Relaxed structures from a DFT study of interstitial H in amorphous In-Ga oxide (In:Ga = 1:1)

They can include metastable forms and reference structures, such as a clean host or a free molecule. Learned potentials proposed many of the starting structures, and made any amorphous part.

A periodic cell (Ga36HIn36O108, charge -1), relaxed in r2SCAN:
181
Lattice="13.1439 0 0 0 13.1439 0 0 0 13.1439" pbc="T T T"
O 1.124 8.048 0.01
Ga 12.989 9.439 0.061
In 10.407 7.62 0.192
O 5.715 7.677 0.247
O 12.602 1.155 0.489
Ga 7.995 0.439 0.633
Ga 5.368 3.537 0.553
O 0.154 4.254 0.569
O 9.428 5.685 0.55
In 7.394 6.417 0.618
O 12.026 6.41 0.749
In 7.783 10.242 0.679
O 8.601 8.306 0.976
Ga 8.278 3.276 1.096
In 11.28 4.346 1.066
O 6.894 4.459 1.085
In 2.577 9.609 1.054
O 0.78 10.589 1.228
In 0.993 2.463 1.287
O 11.193 11.861 1.281
O 3.404 7.605 1.498
O 11.893 8.839 1.646
O 7.315 1.795 1.686
In 3.797 0.896 1.763
O 7.887 12.099 1.766
Ga 11.83 0.436 2.013
O 4.679 2.787 2.041
O 9.825 3.246 1.999
In 5.356 8.428 2.183
O 4.248 10.418 2.208
O 1.898 0.819 2.432
O 6.934 9.756 2.628
In 12.322 10.647 2.646
O 10.082 0.675 2.748
O 6.868 6.919 2.704
O 12.289 2.391 2.811
O 1.905 3.613 2.837
In 12.26 7.209 2.859
O 5.311 0.394 3.101
In 6.1 11.673 3.082
In 8.539 8.309 3.168
O 9.804 10.118 3.163
Ga 6.134 2.159 3.334
O 11.518 5.179 3.266
O 4.216 5.481 3.273
O 12.677 12.595 3.384
In 2.73 7.077 3.539
Ga 10.537 2.274 3.599
O 0.823 6.318 3.555
O 2.078 9.149 3.561
In 9.36 12.106 3.592
O 6.862 3.924 3.656
Ga 6.057 5.555 3.702
Ga 3.432 3.871 3.789
In 0.212 4.246 3.836
O 10.397 7.453 3.958
Ga 3.65 10.109 3.964
O 4.545 8.315 4.146
In 1.274 0.144 4.32
O 12.554 9.54 4.46
O 4.671 2.754 4.581
Ga 10.22 5.543 4.6
O 9.747 3.53 4.749
O 2.516 11.573 4.706
O 7.403 1.811 4.835
O 7.538 12.028 4.791
O 8.396 5.693 4.871
O 5.121 10.876 4.871
In 10.523 9.472 5.05
Ga 7.913 3.702 5.19
O 8.294 8.755 5.237
O 10.983 1.332 5.301
O 2.492 4.373 5.422
In 1.223 9.8 5.424
O 10.457 11.596 5.373
O 5.846 6.103 5.454
O 2.29 1.462 5.637
O 12.894 3.329 5.585
O 2.788 7.29 5.742
Ga 7.069 0.384 5.878
Ga 4.642 7.431 5.922
In 6.877 10.209 5.884
Ga 4.084 1.776 5.977
Ga 11.512 12.923 6.074
O 5.223 0.351 6.219
O 0.242 12.677 6.236
O 10.853 5.316 6.32
In 7.602 6.934 6.302
In 11.051 3.065 6.537
In 3.841 11.829 6.479
Ga 2.456 5.748 6.673
In 1.38 3.079 6.771
O 5.978 8.399 6.772
O 2.804 10.047 6.829
O 7.3 4.11 6.964
O 10.717 8.855 7.003
O 0.757 8.56 7.093
O 4.117 5.919 7.496
O 7.781 0.034 7.576
O 9.32 2.284 7.565
O 4.082 2.621 7.652
O 1.145 5.027 7.697
O 7.832 10.08 7.744
O 5.486 11.212 7.661
O 11.097 0.023 7.896
Ga 1.027 0.088 7.866
Ga 12.315 8.572 7.865
O 2.912 13.137 7.916
In 5.385 4.316 7.987
O 8.753 7.184 8.067
Ga 9.256 9.041 8.109
Ga 2.349 8.859 8.201
O 0.616 1.858 8.288
In 10.546 5.625 8.285
Ga 9.405 0.584 8.518
Ga 8.256 3.424 8.517
O 11.628 3.772 8.514
Ga 6.455 12.443 8.642
In 5.882 9.436 8.724
O 12.143 6.891 8.755
O 4.08 8.421 8.78
Ga 3.917 1.186 8.988
O 0.488 12.133 9.209
O 6.044 6.123 9.282
O 2.102 6.956 9.303
O 11.854 9.648 9.277
Ga 0.647 5.767 9.396
Ga 4.085 6.611 9.386
O 5.656 0.714 9.489
O 6.671 3.337 9.498
O 9.055 4.816 9.472
In 11.611 11.75 9.464
Ga 12.736 2.796 9.594
O 9.525 12.044 9.6
O 1.667 9.536 9.759
O 9.111 9.128 9.947
O 3.942 4.748 9.987
O 8.976 1.63 10.098
In 7.861 7.16 10.086
O 6.739 11.326 10.107
O 0.73 4.098 10.307
O 3.051 1.948 10.386
Ga 8.496 10.814 10.483
In 11.562 8.032 10.577
O 6.42 8.655 10.573
O 3.655 12.376 10.638
O 11.904 1.563 10.73
In 1.83 11.344 10.718
In 6.983 1.756 10.972
In 5.786 4.735 11.023
O 0.055 6.709 11.111
O 9.931 6.884 11.177
In 2.002 8.08 11.208
In 2.594 3.836 11.365
O 4.026 7.303 11.37
Ga 10.095 1.996 11.643
In 9.356 4.864 11.635
O 11.777 12.093 11.559
O 7.433 5.853 11.692
In 5.342 12.023 11.804
O 1.349 13.061 11.842
Ga 2.962 0.814 11.863
H 0.62 10.284 11.87
Ga 12.79 0.456 11.953
O 5.528 2.823 12.01
Ga 5.153 8.817 11.967
O 10.924 3.622 12.123
O 3.396 9.674 12.235
O 6.971 0.124 12.276
O 8.412 2.937 12.347
O 11.406 9.148 12.284
O 9.015 10.901 12.286
O 2.187 5.662 12.477
O 5.992 10.335 12.807
Ga 10.432 11.976 12.776
O 9.691 0.577 12.882
O 2.508 2.374 12.939
O 4.681 5.027 12.896
Ga 0.424 5.995 12.899
O 4.115 0.035 13.113
Ga 3.739 6.526 13.127

A periodic cell (Ga36HIn36O108, charge -1), relaxed in HSE06:
181
Lattice="13.1439 0 0 0 13.1439 0 0 0 13.1439" pbc="T T T"
Ga 13.035 9.344 0.088
In 10.401 7.603 0.161
O 5.915 7.88 0.272
O 12.605 1.143 0.495
O 9.438 5.694 0.519
Ga 7.968 0.412 0.625
Ga 5.416 3.639 0.595
O 0.115 4.241 0.585
In 7.379 6.411 0.625
O 12.035 6.42 0.729
In 7.731 10.189 0.657
In 11.253 4.371 1.023
O 8.653 8.31 1.005
In 2.651 9.635 1.016
Ga 8.321 3.226 1.095
O 6.991 4.448 1.143
O 0.831 10.523 1.208
In 0.985 2.462 1.291
O 11.214 11.85 1.281
O 3.442 7.622 1.488
In 3.816 0.929 1.729
O 7.351 1.772 1.706
O 11.946 8.829 1.667
O 7.885 12.067 1.743
Ga 11.846 0.421 2.019
O 4.699 2.805 2.014
O 9.876 3.213 1.975
In 5.375 8.415 2.206
O 4.253 10.407 2.221
O 1.939 0.854 2.439
O 6.937 9.759 2.635
In 12.372 10.644 2.625
O 6.873 6.914 2.72
O 10.117 0.653 2.781
O 12.326 2.363 2.841
O 1.898 3.635 2.829
In 12.24 7.182 2.849
O 5.326 0.384 3.042
In 6.105 11.669 3.076
In 8.557 8.324 3.164
O 9.808 10.112 3.179
Ga 6.125 2.151 3.335
O 11.495 5.18 3.257
O 4.2 5.493 3.32
O 12.741 12.578 3.346
O 0.819 6.322 3.528
Ga 10.569 2.266 3.605
In 2.717 7.095 3.554
O 2.082 9.149 3.622
In 9.352 12.089 3.573
O 6.811 3.918 3.707
Ga 6.052 5.564 3.727
Ga 3.415 3.874 3.799
In 0.191 4.249 3.79
O 10.405 7.455 3.972
Ga 3.648 10.114 3.973
O 4.538 8.314 4.141
In 1.297 0.153 4.306
O 4.616 2.694 4.542
O 12.554 9.613 4.474
Ga 10.206 5.541 4.603
O 9.732 3.515 4.735
O 2.527 11.592 4.711
O 7.38 1.802 4.838
O 7.534 12.028 4.781
O 8.388 5.678 4.887
O 5.131 10.87 4.867
In 10.539 9.496 5.051
Ga 7.901 3.687 5.202
O 8.293 8.757 5.227
O 11.036 1.353 5.317
O 2.51 4.328 5.449
In 1.207 9.857 5.433
O 10.446 11.617 5.355
O 5.859 6.125 5.475
O 12.854 3.434 5.572
O 2.25 1.464 5.664
O 2.821 7.247 5.767
Ga 7.043 0.375 5.872
Ga 4.657 7.459 5.894
In 6.887 10.21 5.866
Ga 4.051 1.78 5.986
Ga 11.504 12.922 6.078
O 5.195 0.345 6.194
O 0.234 12.66 6.221
O 10.791 5.312 6.335
In 7.617 6.959 6.286
In 11.027 3.083 6.527
In 3.846 11.825 6.479
In 1.31 3.086 6.746
Ga 2.506 5.699 6.683
O 5.977 8.42 6.759
O 2.821 10.037 6.794
O 7.292 4.056 6.981
O 10.703 8.892 7.011
O 0.741 8.605 7.089
O 4.132 5.844 7.542
O 7.758 0.044 7.572
O 9.335 2.273 7.58
O 4.126 2.593 7.666
O 1.172 5.017 7.705
O 7.811 10.088 7.725
O 5.464 11.229 7.686
Ga 1.014 0.084 7.841
Ga 12.3 8.577 7.866
O 2.897 13.124 7.906
O 11.073 13.127 7.897
In 5.413 4.283 8.017
O 8.723 7.197 8.068
Ga 9.229 9.049 8.108
Ga 2.357 8.855 8.162
O 0.587 1.849 8.261
In 10.55 5.621 8.296
Ga 9.391 0.572 8.52
Ga 8.265 3.4 8.537
O 11.629 3.772 8.491
O 12.145 6.888 8.743
In 5.857 9.443 8.7
Ga 6.453 12.454 8.653
O 4.075 8.391 8.751
Ga 3.91 1.16 8.982
O 0.458 12.13 9.181
O 6.026 6.126 9.323
O 2.104 6.959 9.318
O 11.848 9.626 9.299
Ga 0.664 5.753 9.391
Ga 4.074 6.591 9.377
O 5.645 0.715 9.514
O 6.678 3.366 9.531
O 9.072 4.801 9.464
In 11.592 11.729 9.468
Ga 12.707 2.776 9.575
O 9.517 12.038 9.605
O 1.704 9.559 9.717
O 9.057 9.138 9.94
O 8.937 1.63 10.092
O 3.922 4.766 10.074
In 7.841 7.199 10.088
O 6.74 11.351 10.111
O 0.709 4.071 10.284
O 3.034 1.914 10.374
O 6.371 8.666 10.541
Ga 8.481 10.825 10.498
In 11.614 7.993 10.582
O 3.62 12.379 10.63
O 11.882 1.564 10.732
In 1.797 11.362 10.673
In 6.94 1.817 10.998
In 5.771 4.815 11.065
O 0.082 6.659 11.1
O 9.953 6.89 11.149
In 2.032 8.145 11.175
In 2.543 3.765 11.316
O 4.002 7.312 11.435
Ga 10.057 1.989 11.632
In 9.345 4.878 11.616
O 11.748 12.089 11.557
O 7.46 5.89 11.688
In 5.327 12.072 11.766
O 1.304 13.043 11.815
Ga 2.914 0.788 11.857
H 0.673 10.211 11.851
Ga 12.754 0.452 11.957
O 5.502 2.939 12.044
Ga 5.166 8.842 11.984
O 10.886 3.619 12.102
O 3.415 9.693 12.216
O 6.918 0.19 12.278
O 8.4 2.936 12.341
O 11.464 9.091 12.291
O 9.003 10.885 12.301
O 2.203 5.496 12.557
O 5.984 10.415 12.758
Ga 10.418 11.963 12.793
O 9.666 0.561 12.874
O 2.452 2.349 12.912
Ga 0.439 5.964 12.887
O 4.081 0.037 13.096
O 4.917 5.264 13.057
Ga 3.634 6.497 13.133
O 1.181 7.966 13.112

A periodic cell (Ga36In36O108), relaxed in r2SCAN:
180
Lattice="13.1439 0 0 0 13.1439 0 0 0 13.1439" pbc="T T T"
O 4.045 13.079 0.011
In 10.42 7.481 0.165
O 5.668 7.55 0.208
Ga 12.933 9.396 0.241
O 0.071 4.078 0.419
O 12.709 0.994 0.461
Ga 5.266 3.531 0.537
Ga 7.997 0.414 0.633
O 9.438 5.581 0.551
In 7.413 6.391 0.622
O 12.106 6.377 0.745
In 2.697 9.921 0.752
In 8.007 10.204 0.81
O 6.798 4.454 1.042
O 8.671 8.202 1.026
Ga 8.188 3.258 1.095
In 11.256 4.214 1.132
O 0.785 10.748 1.087
In 0.981 2.389 1.298
O 11.195 11.794 1.338
O 3.358 7.756 1.415
O 7.269 1.76 1.689
In 3.814 0.841 1.795
O 12.025 8.854 1.789
O 7.902 12.093 1.797
Ga 11.806 0.422 1.988
O 4.627 2.774 2.047
O 9.709 3.244 2.048
In 5.344 8.476 2.09
O 4.235 10.515 2.16
O 1.924 0.825 2.486
O 10.055 0.647 2.719
O 12.193 2.386 2.685
O 6.83 6.905 2.673
O 6.926 9.719 2.659
In 12.514 10.706 2.709
O 1.851 3.622 2.786
In 12.26 7.136 2.872
O 5.316 0.378 3.138
O 9.69 10.045 3.144
In 6.119 11.657 3.093
O 4.161 5.496 3.195
In 8.497 8.208 3.232
Ga 6.115 2.145 3.347
O 11.54 5.117 3.27
In 2.701 7.172 3.447
O 12.69 12.659 3.394
Ga 10.474 2.241 3.591
O 6.829 3.921 3.639
Ga 5.994 5.542 3.643
O 0.837 6.323 3.594
O 2.017 9.223 3.608
In 9.363 12.063 3.562
Ga 3.406 3.869 3.711
In 0.259 4.265 3.922
Ga 3.605 10.168 3.899
O 10.423 7.409 3.972
O 4.51 8.344 4.044
In 1.282 0.175 4.358
O 12.555 9.645 4.54
O 4.618 2.759 4.57
Ga 10.222 5.502 4.606
O 2.528 11.61 4.732
O 9.728 3.519 4.761
O 7.532 12.013 4.797
O 7.365 1.822 4.865
O 8.398 5.695 4.859
O 5.1 10.846 4.868
In 10.516 9.454 5.014
Ga 7.889 3.711 5.174
O 10.911 1.307 5.28
O 2.414 4.371 5.348
O 8.298 8.706 5.285
O 10.434 11.573 5.337
O 5.806 6.111 5.391
In 1.233 9.824 5.491
O 12.906 3.183 5.565
O 2.796 7.311 5.693
O 2.298 1.395 5.773
Ga 4.636 7.483 5.796
Ga 7.078 0.366 5.894
In 6.884 10.194 5.872
Ga 4.103 1.786 5.997
Ga 11.47 12.904 6.048
O 5.222 0.346 6.22
O 0.206 12.708 6.188
O 10.908 5.267 6.304
In 7.55 6.878 6.316
In 11.048 3.019 6.538
In 3.862 11.835 6.484
Ga 2.451 5.76 6.599
O 5.945 8.392 6.734
In 1.396 3.088 6.796
O 7.288 4.153 6.957
O 10.719 8.89 7.001
O 2.726 10.143 6.952
O 0.767 8.522 7.117
O 4.081 5.856 7.476
O 9.302 2.285 7.586
O 1.115 5.044 7.625
O 7.826 13.098 7.56
O 4.062 2.593 7.68
O 5.48 11.206 7.694
Ga 1.021 0.145 7.769
O 7.803 10.042 7.759
O 11.082 0.009 7.878
Ga 12.306 8.556 7.851
In 5.358 4.275 7.991
O 8.751 7.155 8.049
Ga 9.236 9.014 8.079
O 2.89 13.028 8.058
Ga 2.312 8.862 8.246
O 0.633 1.876 8.311
In 10.536 5.586 8.256
Ga 9.398 0.562 8.524
Ga 8.227 3.432 8.508
O 11.643 3.751 8.528
O 12.097 6.879 8.739
In 5.871 9.405 8.706
Ga 6.502 12.401 8.679
O 4.057 8.396 8.753
Ga 3.979 1.122 9.069
O 0.471 12.126 9.063
O 2.031 6.954 9.227
O 5.802 0.807 9.345
Ga 0.571 5.741 9.308
O 6.03 6.103 9.255
Ga 4.092 6.597 9.312
O 11.969 9.641 9.293
In 11.623 11.733 9.449
O 6.671 3.355 9.522
O 9.04 4.823 9.471
Ga 12.739 2.772 9.632
O 9.55 12.017 9.631
O 9.225 9.102 9.931
O 1.744 9.606 9.863
O 3.913 4.799 9.999
O 8.985 1.585 10.119
In 7.873 7.069 10.055
O 6.768 11.283 10.148
In 2.155 11.57 10.191
O 0.712 4.131 10.329
O 3.091 1.997 10.406
In 11.431 8.085 10.548
O 6.483 8.595 10.518
Ga 8.529 10.772 10.523
O 3.906 12.591 10.547
O 11.962 1.482 10.748
In 6.969 1.703 10.983
In 5.762 4.708 11.023
O 13.086 6.697 11.093
In 1.9 7.903 11.104
O 9.907 6.837 11.221
In 2.623 3.872 11.405
O 3.969 7.424 11.391
Ga 10.114 1.918 11.643
In 9.326 4.776 11.636
O 11.884 11.964 11.572
O 7.416 5.803 11.695
O 1.47 12.94 11.663
Ga 12.91 0.333 11.912
Ga 3.014 0.835 11.873
Ga 5.281 8.806 11.945
O 5.508 2.8 12.01
In 5.332 11.838 11.96
O 10.909 3.554 12.115
O 3.824 10.096 12.11
O 6.925 0.079 12.316
O 9.118 10.841 12.307
O 8.39 2.873 12.367
O 2.074 5.817 12.428
O 11.464 9.079 12.354
Ga 0.261 5.698 12.699
O 4.446 4.943 12.831
Ga 10.517 11.935 12.79
O 9.722 0.517 12.889
O 2.496 2.356 12.943
O 1.325 8.566 12.915
O 6.267 10.189 12.879
Ga 3.727 6.588 13.113

A periodic cell (Ga36HIn36O108, charge +1), relaxed in r2SCAN:
181
Lattice="13.1439 0 0 0 13.1439 0 0 0 13.1439" pbc="T T T"
In 10.315 7.346 0.115
O 3.832 12.809 0.114
O 5.655 7.522 0.18
Ga 12.608 9.857 0.322
O 0.077 4.102 0.393
In 2.871 10.741 0.414
O 12.727 0.873 0.512
Ga 5.238 3.506 0.516
Ga 8.011 0.385 0.633
O 9.374 5.468 0.573
In 7.361 6.356 0.643
O 12.049 6.415 0.796
In 8.024 10.158 0.816
O 11.558 11.417 0.868
O 6.77 4.408 1.024
O 8.641 8.142 1.044
Ga 8.18 3.229 1.091
In 11.256 4.192 1.16
In 0.907 2.392 1.355
O 3.336 7.716 1.392
O 1.352 11.455 1.609
O 7.308 1.715 1.718
In 3.793 0.857 1.798
O 7.949 12.063 1.791
Ga 11.931 13.016 1.847
H 1.49 12.408 1.87
O 4.65 2.724 2.023
O 9.747 3.06 1.965
In 5.269 8.535 2.019
O 12.57 9.043 1.977
O 4.258 10.574 2.129
O 1.874 0.754 2.49
O 10.312 0.415 2.597
O 12.284 2.642 2.719
O 6.746 6.909 2.662
O 6.899 9.696 2.657
In 12.247 7.187 2.838
O 1.841 3.563 2.874
O 5.304 0.359 3.118
O 9.649 10.012 3.127
In 6.124 11.643 3.072
O 11.484 5.192 3.24
O 4.122 5.454 3.212
In 0.258 10.484 3.192
Ga 6.088 2.127 3.341
In 2.692 7.118 3.303
In 8.437 8.187 3.26
O 12.762 12.456 3.419
Ga 10.576 2.134 3.461
O 6.784 3.908 3.625
Ga 5.957 5.535 3.636
O 0.816 6.337 3.603
O 1.986 9.261 3.637
In 9.363 12.014 3.606
Ga 3.347 3.886 3.836
In 0.168 4.26 3.894
O 10.421 7.452 3.937
Ga 3.579 10.262 3.851
O 4.415 8.369 3.994
In 1.288 0.24 4.443
O 4.561 2.715 4.58
Ga 10.187 5.501 4.573
O 9.724 3.49 4.652
O 2.562 11.676 4.711
O 8.36 5.714 4.764
O 7.525 12.012 4.791
O 7.327 1.819 4.861
O 12.685 9.448 4.876
O 5.094 10.831 4.867
In 10.584 9.422 4.966
Ga 7.899 3.692 5.116
O 10.863 1.274 5.172
O 8.287 8.675 5.315
O 5.73 6.109 5.385
O 10.46 11.522 5.352
O 2.409 4.418 5.456
O 12.858 3.226 5.601
O 2.736 7.343 5.647
Ga 4.609 7.535 5.728
In 1.435 9.172 5.673
Ga 7.031 0.361 5.881
O 2.26 1.447 5.898
In 6.879 10.175 5.861
Ga 11.448 12.911 6.013
Ga 4.085 1.798 6.064
O 5.182 0.332 6.243
O 0.165 12.894 6.182
O 10.794 5.245 6.301
In 7.512 6.812 6.301
In 10.963 3 6.473
In 3.817 11.794 6.491
Ga 2.403 5.834 6.669
O 5.907 8.393 6.711
In 1.318 3.197 6.859
O 7.271 4.246 6.906
O 10.725 8.823 6.983
O 2.692 10.082 7.047
O 0.824 8.243 7.403
O 9.223 2.296 7.541
O 4.012 5.96 7.543
O 7.793 13.09 7.538
Ga 1.041 0.274 7.74
O 4.093 2.629 7.732
O 1.081 5.155 7.73
O 5.439 11.19 7.702
O 11.033 0.074 7.822
O 7.79 10.028 7.766
Ga 12.279 8.513 7.893
In 5.317 4.372 7.973
O 8.69 7.118 8.032
Ga 9.209 8.95 8.006
O 2.893 13.031 8.125
In 10.549 5.549 8.278
O 0.694 1.973 8.406
Ga 8.174 3.479 8.446
Ga 9.352 0.575 8.502
O 11.594 3.7 8.507
Ga 2.325 8.867 8.469
Ga 6.456 12.414 8.64
In 5.876 9.382 8.692
O 12.032 6.873 8.862
O 4.078 8.418 8.856
O 0.45 12.223 8.989
Ga 3.977 1.193 9.13
O 5.971 6.1 9.297
O 11.998 9.667 9.287
In 11.616 11.748 9.308
O 5.801 0.815 9.356
Ga 0.573 5.884 9.425
O 6.641 3.363 9.484
O 9.002 4.821 9.463
Ga 4.003 6.637 9.455
O 2.03 7.048 9.501
O 9.538 12.005 9.58
Ga 12.725 2.851 9.674
O 9.28 9.079 9.868
In 7.85 7.003 10.042
O 1.735 9.72 9.966
O 8.999 1.565 10.117
O 3.844 4.82 10.057
O 6.755 11.297 10.116
In 2.165 11.694 10.056
O 0.632 4.258 10.437
Ga 8.513 10.725 10.415
O 3.014 2.039 10.46
O 6.554 8.609 10.52
In 11.331 8.198 10.598
O 3.901 12.726 10.612
O 11.985 1.536 10.793
In 6.987 1.711 10.958
In 5.722 4.668 11.009
O 9.863 6.797 11.21
O 13.045 6.915 11.239
O 3.909 7.508 11.448
In 1.799 8.138 11.392
O 11.866 11.983 11.405
In 2.575 3.903 11.482
Ga 10.124 1.903 11.646
In 9.274 4.72 11.624
O 7.375 5.755 11.707
O 1.45 12.879 11.695
Ga 12.892 0.319 11.885
Ga 2.97 0.814 11.898
Ga 5.316 8.802 11.918
O 3.946 10.186 11.878
In 5.426 11.839 11.859
O 5.487 2.765 11.993
O 10.89 3.555 12.123
O 9.022 10.82 12.226
O 6.874 0.121 12.347
O 8.38 2.814 12.364
O 2.003 6.011 12.517
O 11.286 9.044 12.491
Ga 10.458 11.885 12.557
Ga 0.204 5.747 12.721
O 4.33 4.883 12.822
O 1.173 9.578 12.808
O 9.732 0.448 12.859
O 6.242 10.176 12.941
O 2.497 2.294 13.032
Ga 3.745 6.591 13.122

A periodic cell (Ga36HIn36O108, charge +1), relaxed in HSE06:
181
Lattice="13.1439 0 0 0 13.1439 0 0 0 13.1439" pbc="T T T"
In 10.309 7.349 0.113
O 3.809 12.833 0.112
O 5.679 7.567 0.184
Ga 12.611 9.848 0.329
O 0.028 4.112 0.417
In 2.88 10.771 0.411
O 12.737 0.871 0.522
Ga 5.282 3.52 0.525
Ga 7.998 0.367 0.629
O 9.381 5.486 0.565
In 7.352 6.357 0.642
O 12.05 6.444 0.804
In 7.994 10.151 0.778
O 11.58 11.421 0.856
O 8.644 8.152 1.038
Ga 8.201 3.204 1.083
O 6.818 4.405 1.053
In 11.23 4.211 1.153
In 0.9 2.409 1.355
O 3.336 7.664 1.409
O 1.39 11.45 1.641
O 7.327 1.704 1.718
In 3.795 0.854 1.806
O 7.96 12.04 1.781
H 1.504 12.402 1.889
Ga 11.948 13.008 1.853
O 4.666 2.706 1.999
O 9.762 3.054 1.962
In 5.259 8.515 2.024
O 12.589 9.042 1.985
O 4.258 10.548 2.121
O 1.885 0.782 2.501
O 10.337 0.398 2.621
O 6.893 9.69 2.622
O 12.291 2.643 2.73
O 6.751 6.907 2.665
In 12.231 7.192 2.843
O 1.83 3.594 2.867
O 5.325 0.334 3.076
In 6.134 11.624 3.069
O 11.465 5.203 3.239
In 8.442 8.212 3.241
O 9.659 10.007 3.158
In 0.266 10.474 3.2
Ga 6.08 2.112 3.338
O 4.119 5.447 3.257
In 2.686 7.096 3.306
O 12.796 12.441 3.408
Ga 10.59 2.132 3.462
O 0.802 6.354 3.609
In 9.367 12.001 3.6
O 6.742 3.897 3.663
Ga 5.962 5.54 3.651
O 1.989 9.265 3.661
Ga 3.338 3.872 3.842
Ga 3.578 10.272 3.845
In 0.146 4.271 3.861
O 10.412 7.455 3.942
O 4.397 8.364 3.978
In 1.307 0.23 4.439
O 4.513 2.647 4.546
O 9.708 3.484 4.649
Ga 10.169 5.498 4.576
O 2.607 11.708 4.703
O 8.346 5.698 4.779
O 7.53 12.002 4.785
O 7.309 1.805 4.859
O 12.686 9.438 4.875
O 5.112 10.809 4.855
In 10.591 9.422 4.981
Ga 7.884 3.68 5.124
O 10.887 1.292 5.179
O 8.269 8.674 5.293
O 10.475 11.526 5.334
O 5.743 6.139 5.391
O 2.433 4.38 5.475
O 12.824 3.308 5.591
O 2.756 7.317 5.663
Ga 4.621 7.564 5.696
In 1.422 9.11 5.667
Ga 7.013 0.348 5.874
O 2.232 1.447 5.922
In 6.887 10.174 5.856
Ga 11.447 12.917 6.011
Ga 4.064 1.784 6.07
O 5.165 0.314 6.226
O 0.163 12.905 6.163
O 10.738 5.25 6.318
In 7.522 6.841 6.282
In 10.941 3.014 6.46
In 3.825 11.775 6.488
Ga 2.451 5.794 6.667
O 5.898 8.413 6.701
In 1.266 3.207 6.837
O 7.26 4.2 6.914
O 10.715 8.83 7.003
O 2.714 10.042 6.989
O 0.808 8.267 7.421
O 7.779 13.097 7.533
O 9.239 2.293 7.56
O 4.028 5.896 7.572
Ga 1.047 0.287 7.711
O 4.144 2.601 7.736
O 1.1 5.161 7.717
O 5.425 11.19 7.72
O 11.02 0.048 7.816
O 7.778 10.025 7.752
Ga 12.265 8.514 7.918
In 5.347 4.339 7.99
O 8.648 7.132 8.036
Ga 9.193 8.951 8.025
O 2.891 13.023 8.122
In 10.572 5.536 8.294
O 0.689 1.98 8.387
Ga 2.346 8.874 8.443
Ga 9.349 0.566 8.499
Ga 8.184 3.476 8.452
O 11.603 3.697 8.479
Ga 6.459 12.409 8.642
In 5.867 9.379 8.68
O 12.042 6.865 8.891
O 4.083 8.392 8.85
O 0.438 12.232 8.954
Ga 3.985 1.189 9.136
O 5.964 6.075 9.321
O 11.983 9.661 9.312
In 11.615 11.75 9.309
O 5.802 0.796 9.381
Ga 0.602 5.881 9.407
Ga 3.999 6.61 9.435
O 6.66 3.362 9.499
O 9.021 4.82 9.458
O 2.034 7.062 9.499
O 9.542 11.991 9.562
Ga 12.721 2.855 9.657
O 9.255 9.076 9.879
O 1.774 9.762 9.923
In 7.828 7.01 10.042
In 2.144 11.74 10.029
O 8.991 1.543 10.123
O 3.837 4.83 10.106
O 6.764 11.297 10.113
O 0.618 4.267 10.41
Ga 8.518 10.733 10.421
O 3.03 2.046 10.46
O 6.505 8.59 10.501
In 11.352 8.189 10.623
O 3.882 12.731 10.616
O 11.985 1.567 10.8
In 6.987 1.714 10.963
In 5.725 4.671 11.023
O 9.883 6.803 11.21
O 13.109 6.966 11.288
In 1.804 8.216 11.353
O 11.847 12.022 11.393
In 2.549 3.902 11.48
O 3.845 7.543 11.501
Ga 10.107 1.911 11.645
In 9.271 4.734 11.623
O 7.388 5.767 11.705
O 1.43 12.91 11.663
In 5.415 11.856 11.832
Ga 12.879 0.346 11.887
Ga 2.951 0.83 11.897
Ga 5.298 8.816 11.925
O 3.942 10.206 11.892
O 5.512 2.781 12.003
O 10.864 3.562 12.121
O 9.036 10.826 12.227
O 6.858 0.126 12.346
O 8.38 2.819 12.356
O 11.29 9.039 12.501
O 2.028 5.829 12.552
Ga 10.462 11.897 12.564
O 4.447 4.934 12.844
Ga 0.218 5.758 12.75
O 1.175 9.608 12.802
O 9.722 0.451 12.862
O 6.247 10.211 12.886
O 2.453 2.314 13.008
Ga 3.706 6.568 13.121
